Relaxed structures: P-3m1 Ta2C(01-11) on C2/c CaGa4O7(110)

5 cells of Ta2C(01-11) on 2 of CaGa4O7(110), with [1-213] along [001]; the film is strained by +4.9% and −4.1% in the plane and +0.0% along its normal. The learned potential PET-MAD placed the film on the substrate, for up to three pairs of terminations. DFT then relaxed up to 6 Å on each side of the interface, with the rest of the substrate held and the rest of the film rigid, and the same atoms of each slab alone.

The interface (25 C, 12 Ca, 48 Ga, 84 O and 50 Ta atoms), relaxed in r2SCAN+rVV10:
219
Lattice="5.6186 0 0 2.2536 15.601 0 0 0 46.08" pbc="T T F"
O 3.263 6.097 6.637
O 7.199 13.897 6.637
Ga 4.765 5.439 7.25
Ga 3.083 13.24 7.25
O 2.579 1.965 7.33
O 6.515 9.765 7.33
O 6.014 6.653 7.573
O 4.331 14.454 7.573
Ca 0.824 0.829 7.75
Ca 4.76 8.629 7.75
O 4.858 3.865 8.112
Ga 2.114 6.284 8.063
O 3.176 11.666 8.112
Ga 6.05 14.085 8.063
Ga 3.131 3.064 8.561
Ga 7.067 10.865 8.561
O 2.031 4.598 8.933
O 5.967 12.398 8.933
O 3.022 7.569 8.988
O 6.958 15.37 8.988
Ga 6.056 3.843 9.581
Ga 4.373 11.643 9.581
O 0.767 2.062 9.745
O 4.703 9.863 9.745
O 3.601 2.489 10.263
O 1.918 10.289 10.263
Ga 4.113 0.732 10.395
Ga 2.43 8.533 10.395
O 6.404 7.767 10.944
O 4.722 15.567 10.944
O 5.426 4.8 10.965
O 3.744 12.601 10.965
Ga 1.304 1.359 11.349
Ga 5.241 9.16 11.349
O 5.265 0.642 11.87
Ga 6.282 6.132 11.855
O 3.582 8.443 11.87
Ga 4.6 13.932 11.855
Ca 3.658 3.85 12.155
Ca 1.976 11.65 12.155
O 2.391 5.765 12.346
O 6.328 13.565 12.346
O 1.89 2.442 12.665
O 5.826 10.242 12.665
Ga 3.473 7.047 13.126
Ga 7.409 14.848 13.126
O 5.201 6.465 13.319
O 3.518 14.265 13.319
O 4.925 3.424 14.032
O 3.243 11.224 14.032
Ga 1.034 2.841 14.225
Ga 4.97 10.642 14.225
O 2.618 7.447 14.686
O 6.554 15.247 14.686
O 2.116 4.124 15.005
O 6.052 11.925 15.005
Ca 6.468 6.039 15.195
Ca 4.785 13.84 15.195
O 0.925 1.446 15.481
Ga 3.844 3.757 15.496
O 4.861 9.247 15.481
Ga 2.161 11.557 15.496
Ga 4.893 0.714 16.016
Ga 3.211 8.514 16.016
O 3.735 2.123 16.421
O 4.699 5.11 16.369
O 2.052 9.924 16.421
O 3.017 12.91 16.369
Ga 2.084 1.384 16.947
Ga 6.02 9.185 16.947
O 6.468 7.409 17.098
O 4.785 15.21 17.098
O 5.341 0.008 17.652
O 3.658 7.808 17.652
Ga 4.106 6.033 17.803
Ga 2.423 13.833 17.803
O 2.455 5.293 18.328
O 6.391 13.094 18.328
O 1.491 2.307 18.38
O 5.427 10.107 18.38
Ga 1.296 6.703 18.734
Ga 5.232 14.504 18.734
Ga 2.346 3.66 19.253
O 5.265 5.971 19.268
Ga 6.283 11.46 19.253
O 3.582 13.771 19.268
Ca 5.341 1.378 19.554
Ca 3.658 9.178 19.554
O 4.074 3.292 19.745
O 2.391 11.093 19.745
O 1.89 7.77 20.063
O 5.826 15.571 20.063
Ga 5.156 4.575 20.525
Ga 3.473 12.376 20.525
O 1.265 3.993 20.717
O 5.201 11.793 20.717
O 0.989 0.952 21.43
O 4.925 8.752 21.43
Ga 2.717 0.369 21.623
Ga 6.653 8.17 21.623
O 4.3 4.974 22.084
O 2.618 12.775 22.084
O 3.798 1.652 22.403
O 2.116 9.453 22.403
Ca 2.531 3.567 22.594
Ca 6.468 11.367 22.594
O 0.97 6.7 22.746
Ga 5.525 1.284 22.892
Ga 3.84 9.105 22.876
O 4.913 14.594 22.941
Ga 4.922 6.077 23.337
Ga 3.264 13.829 23.415
O 4.685 10.47 23.713
O 0.694 2.675 23.754
O 7.739 15.253 23.829
O 3.79 7.489 23.854
Ga 2.111 6.68 24.21
Ga 6.09 14.61 24.434
O 2.56 4.955 24.475
O 6.455 12.804 24.644
O 5.313 5.378 24.951
Ga 5.594 3.592 25.132
O 3.611 13.062 25.059
Ga 4.04 11.285 25.184
O 1.353 7.608 25.518
O 2.375 10.42 25.545
O 3.962 2.847 25.705
O 5.463 15.586 25.805
Ga 2.844 4.253 26.146
Ga 6.953 11.89 26.134
O 5.302 11.037 26.532
O 1.138 3.674 26.596
Ca 5.034 6.963 26.578
Ga 1.964 8.911 26.603
Ca 3.824 14.494 26.893
Ga 3.789 1.327 27.02
O 3.662 5.313 27.447
O 3.505 8.601 27.541
O 2.434 12.133 27.59
O 7.452 14.969 27.675
O 2.022 1.296 27.83
O 6.171 8.563 27.773
Ga 0.481 2.429 27.855
Ga 4.835 9.931 27.996
Ta 3.81 5.367 29.373
Ta 2.559 11.819 29.476
Ta 7.467 14.823 29.503
C 2.15 6.616 29.825
Ta 3.261 8.509 29.798
Ta 4.598 2.304 29.943
C 2.824 3.55 29.857
C 1.597 9.925 29.881
C 6.416 12.958 29.922
C 3.532 0.386 29.996
Ta 6.123 8.002 29.99
Ta 1.796 1.621 30.053
Ta 1.043 4.739 30.172
Ta 5.409 11.109 30.261
Ta 4.676 14.12 30.291
Ta 3.105 3.664 32.097
Ta 2.425 6.754 32.072
Ta 1.81 9.906 32.091
Ta 6.773 13.044 32.15
Ta 3.786 0.519 32.156
C 6.291 7.971 32.249
C 2.006 1.73 32.292
C 1.304 4.829 32.281
C 5.638 11.081 32.336
C 4.947 14.196 32.351
Ta 5.837 2.889 32.498
Ta 5.139 6.047 32.471
Ta 4.502 9.124 32.483
Ta 3.824 12.263 32.52
Ta 3.13 15.414 32.504
Ta 2.246 1.779 34.463
Ta 1.573 4.9 34.463
Ta 6.518 8.02 34.463
Ta 5.845 11.14 34.463
Ta 5.172 14.26 34.463
C 0.463 2.968 34.655
C 5.408 6.089 34.655
C 4.735 9.209 34.655
C 4.062 12.329 34.655
C 3.389 15.449 34.655
Ta 4.969 1.034 34.847
Ta 4.296 4.155 34.847
Ta 3.623 7.275 34.847
Ta 2.95 10.395 34.847
Ta 2.277 13.515 34.847
Ta 0.684 2.976 36.841
Ta 5.629 6.097 36.841
Ta 4.956 9.217 36.841
Ta 4.283 12.337 36.841
Ta 3.61 15.457 36.841
C 5.193 1.07 37.021
C 4.52 4.19 37.021
C 3.847 7.31 37.021
C 3.174 10.43 37.021
C 2.501 13.55 37.021
Ta 3.415 2.279 37.136
Ta 2.742 5.399 37.136
Ta 2.069 8.52 37.136
Ta 7.014 11.64 37.136
Ta 6.341 14.76 37.136
Ta 5.302 1.089 39.132
Ta 4.629 4.209 39.132
Ta 3.956 7.329 39.132
Ta 3.283 10.449 39.132
Ta 2.61 13.569 39.132
Ta 2.511 0.469 39.395
C 3.554 2.339 39.445
Ta 1.839 3.589 39.395
C 2.881 5.459 39.445
Ta 1.165 6.71 39.395
C 2.208 8.579 39.445
Ta 6.111 9.83 39.395
C 7.154 11.7 39.445
Ta 5.438 12.95 39.395
C 6.481 14.82 39.445

The strained slab of P-3m1 Ta2C(01-11) alone (25 C and 50 Ta atoms), relaxed in r2SCAN+rVV10:
75
Lattice="5.6186 0 0 2.2536 15.601 0 0 0 23.04" pbc="T T F"
C 3.541 0.407 6.693
Ta 4.619 2.309 6.75
C 2.868 3.527 6.693
Ta 3.946 5.43 6.75
C 2.195 6.647 6.693
Ta 3.273 8.55 6.75
C 1.522 9.767 6.693
Ta 2.6 11.67 6.75
C 6.468 12.887 6.693
Ta 7.545 14.79 6.75
Ta 1.799 1.636 7.031
Ta 1.126 4.756 7.031
Ta 6.072 7.876 7.031
Ta 5.399 10.996 7.031
Ta 4.726 14.117 7.031
Ta 3.747 0.484 8.996
Ta 3.074 3.605 8.996
Ta 2.401 6.725 8.996
Ta 1.728 9.845 8.996
Ta 6.674 12.965 8.996
C 1.964 1.667 9.167
C 1.291 4.787 9.167
C 6.236 7.907 9.167
C 5.563 11.027 9.167
C 4.89 14.147 9.167
Ta 5.792 2.859 9.359
Ta 5.119 5.979 9.359
Ta 4.446 9.099 9.359
Ta 3.773 12.219 9.359
Ta 3.1 15.34 9.359
Ta 2.205 1.726 11.329
Ta 1.532 4.846 11.329
Ta 6.478 7.966 11.329
Ta 5.805 11.086 11.329
Ta 5.132 14.207 11.329
C 0.422 2.915 11.521
C 5.367 6.035 11.521
C 4.694 9.155 11.521
C 4.021 12.276 11.521
C 3.348 15.396 11.521
Ta 4.929 0.981 11.713
Ta 4.256 4.101 11.713
Ta 3.583 7.221 11.713
Ta 2.91 10.342 11.713
Ta 2.237 13.462 11.713
Ta 0.643 2.923 13.707
Ta 5.589 6.043 13.707
Ta 4.916 9.163 13.707
Ta 4.243 12.284 13.707
Ta 3.57 15.404 13.707
C 5.153 1.016 13.887
C 4.48 4.136 13.887
C 3.807 7.257 13.887
C 3.134 10.377 13.887
C 2.461 13.497 13.887
Ta 3.374 2.226 14.002
Ta 2.701 5.346 14.002
Ta 2.028 8.466 14.002
Ta 6.974 11.586 14.002
Ta 6.301 14.707 14.002
Ta 5.261 1.035 15.998
Ta 4.588 4.155 15.998
Ta 3.915 7.276 15.998
Ta 3.242 10.396 15.998
Ta 2.569 13.516 15.998
Ta 2.471 0.416 16.261
C 3.514 2.286 16.311
Ta 1.798 3.536 16.261
C 2.841 5.406 16.311
Ta 1.125 6.656 16.261
C 2.167 8.526 16.311
Ta 6.07 9.776 16.261
C 7.113 11.646 16.311
Ta 5.397 12.896 16.261
C 6.44 14.767 16.311
